Relaxed structures: In0.75Al0.25As/In0.3125Ga0.6875Sb on AlAs0.25Sb0.75(001)

Each layer is strained to the substrate's lattice, and an alloy is one quasirandom cell.

Bulk In0.3125Ga0.6875Sb, strained in its (001) plane (11 Ga, 5 In and 16 Sb atoms), relaxed in r2SCAN+rVV10:
32
Lattice="8.5419 0 0 0 8.5419 0 0 0 12.8612" pbc="T T T"
In 0.015 4.309 0.797
Ga 4.262 4.318 0.803
In 0.017 8.498 0.803
In 4.258 8.511 0.809
Sb 6.323 4.375 2.42
Sb 2.22 4.272 2.499
Sb 6.411 8.439 2.519
Sb 2.136 0.007 2.598
Ga 2.154 2.162 4.111
In 6.398 2.162 4.086
Ga 2.15 6.386 4.097
Ga 6.391 6.379 4.09
Sb 4.286 6.402 5.65
Sb 8.526 6.386 5.63
Sb 0.081 2.147 5.738
Sb 4.196 2.138 5.756
Ga 4.277 4.304 7.234
Ga 8.534 4.302 7.237
Ga 4.276 8.506 7.231
Ga 8.534 8.504 7.234
Sb 2.138 4.362 8.734
Sb 6.387 0.001 8.818
Sb 6.401 4.271 8.799
Sb 2.148 8.443 8.753
In 2.158 2.144 10.38
Ga 6.376 2.152 10.38
Ga 2.159 6.388 10.363
Ga 6.383 6.392 10.37
Sb 0.016 6.405 11.852
Sb 8.449 2.13 11.969
Sb 4.254 6.33 11.951
Sb 4.354 2.227 12.069

A superlattice of the two layers (5 Al, 24 As, 15 Ga, 28 In and 24 Sb atoms), relaxed in r2SCAN:
96
Lattice="8.5419 0 0 0 8.5419 0 0 0 37.0221" pbc="T T T"
In 0.028 8.51 0.725
In 4.249 8.516 0.708
In 0.025 4.295 0.78
Al 4.246 4.297 0.769
As 6.293 4.281 2.149
As 2.252 4.309 2.215
As 6.394 8.535 2.205
As 2.154 8.508 2.271
In 2.203 2.148 3.721
In 6.343 2.148 3.7
In 6.346 6.397 3.725
In 2.205 6.396 3.819
As 8.537 2.146 5.126
As 8.514 6.401 5.194
As 4.28 2.135 5.344
As 4.314 6.409 5.41
Al 4.294 0.025 6.683
In 8.51 0.029 6.67
Al 4.295 4.248 6.677
In 8.511 4.247 6.667
As 2.242 0.004 8.036
As 2.233 4.269 8.015
As 6.289 0.106 8.135
As 6.302 4.167 8.113
In 2.19 2.147 9.549
Al 6.353 2.149 9.543
In 2.194 6.396 9.545
In 6.352 6.397 9.54
As 8.437 2.123 10.879
As 4.381 2.232 11.034
As 8.541 6.424 10.979
As 4.277 6.314 11.136
In 8.513 4.245 12.432
In 4.297 0.03 12.496
In 8.51 0.032 12.489
Al 4.297 4.246 12.472
As 2.229 4.232 13.817
As 6.309 4.265 13.896
As 2.142 0.032 13.972
As 6.393 0.007 14.052
In 2.176 6.353 15.375
In 2.176 2.186 15.466
In 6.363 2.188 15.507
In 6.363 6.356 15.491
As 0.015 2.161 16.945
As 0.041 6.376 16.888
As 4.221 6.303 17.029
As 4.252 2.248 17.084
In 0.048 8.519 18.401
In 0.039 4.289 18.462
Ga 4.226 4.297 18.482
In 4.228 8.53 18.464
Sb 6.322 4.353 20.044
Sb 6.428 8.451 20.108
Sb 2.213 4.271 20.185
Sb 2.119 0.005 20.253
In 6.404 2.15 21.704
Ga 2.144 6.391 21.745
Ga 6.394 6.384 21.678
Ga 2.152 2.155 21.756
Sb 8.511 6.389 23.242
Sb 4.299 6.405 23.254
Sb 0.076 2.143 23.359
Sb 4.206 2.132 23.37
Ga 4.282 4.304 24.832
Ga 8.53 4.303 24.838
Ga 4.281 8.502 24.831
Ga 8.53 8.501 24.837
Sb 2.137 4.359 26.324
Sb 2.148 8.439 26.337
Sb 6.404 4.272 26.392
Sb 6.389 8.54 26.407
Ga 2.158 6.389 27.94
Ga 6.388 6.396 27.949
In 2.153 2.136 27.963
Ga 6.38 2.147 27.954
Sb 0.016 6.419 29.426
Sb 8.443 2.112 29.549
Sb 4.258 6.333 29.508
Sb 4.36 2.224 29.628
In 0.01 4.309 31.201
Ga 4.272 4.32 31.2
In 4.27 8.509 31.221
In 0.011 8.492 31.263
Sb 6.322 4.383 32.817
Sb 2.227 4.274 32.865
Sb 2.163 0.009 33.011
Sb 6.391 8.428 32.967
Ga 2.182 2.185 34.485
In 6.378 2.181 34.488
Ga 2.17 6.368 34.471
Ga 6.368 6.355 34.526
Sb 0.011 6.371 35.971
Sb 0.102 2.16 36.061
Sb 4.254 6.302 36.073
Sb 4.184 2.239 36.161
